Relaxed point defects in Sc3PdAl2 (Fd-3m)

Each is one defect in a periodic cell, named by the atoms that it adds and removes. Nearby atoms may have rearranged, and its site needn't be the most stable one. Unless it was free, the lattice is the bulk crystal's, which may come from another functional.

One interstitial N atom (Al16NPd8Sc24, net moment 4.1 μB), relaxed in r2SCAN with the lattice free:
49
Lattice="-6.1192 0 6.1192 6.1339 0.0118 6.1339 0.0118 12.26 0.0118" pbc="T T T"
Al 0.501 8.654 0.569
Sc -0.818 1.49 1.505
Sc 1.441 11.502 1.51
Sc 1.508 3.898 1.577
Sc -1.568 4.595 2.265
Al 0.504 6.689 2.548
Al 2.474 8.668 2.543
Pd 3.026 6.147 3.095
Pd -0.038 9.222 3.078
Al 3.578 3.626 3.647
Al -2.556 9.759 3.632
Al -0.576 11.731 3.647
Sc 1.512 1.556 3.922
Sc -1.573 2.248 4.615
Sc -3.923 4.595 4.62
Sc 0.787 4.615 4.629
Sc -1.572 6.963 4.616
Sc 4.544 8.396 4.613
Sc 2.199 10.739 4.609
Sc 4.611 0.793 4.68
Sc 1.492 7.679 5.334
Sc -4.683 1.49 5.37
Al 5.552 3.641 5.62
Al 3.573 5.605 5.617
Al -0.579 9.752 5.609
Al -2.54 11.731 5.611
Pd -0.039 0.017 6.149
Pd -3.11 9.222 6.149
N 6.087 0.023 6.156
Pd 3.043 3.073 6.159
Pd 6.093 6.153 6.162
Al 2.474 0.563 6.698
Al 0.512 2.542 6.7
Al -3.64 6.689 6.692
Sc 4.616 10.805 6.939
Sc -1.559 4.615 6.975
Sc -2.266 1.556 7.7
Sc 1.505 5.332 7.693
Sc -0.854 7.679 7.68
Sc 3.856 7.699 7.689
Sc 1.506 10.046 7.694
Sc -1.579 10.739 8.387
Al 0.51 0.563 8.661
Al 2.49 2.536 8.677
Pd 3.028 0.023 9.215
Pd -0.028 3.073 9.231
Al -0.571 5.605 9.761
Sc 1.501 7.699 10.044
Sc 0.751 10.805 10.804
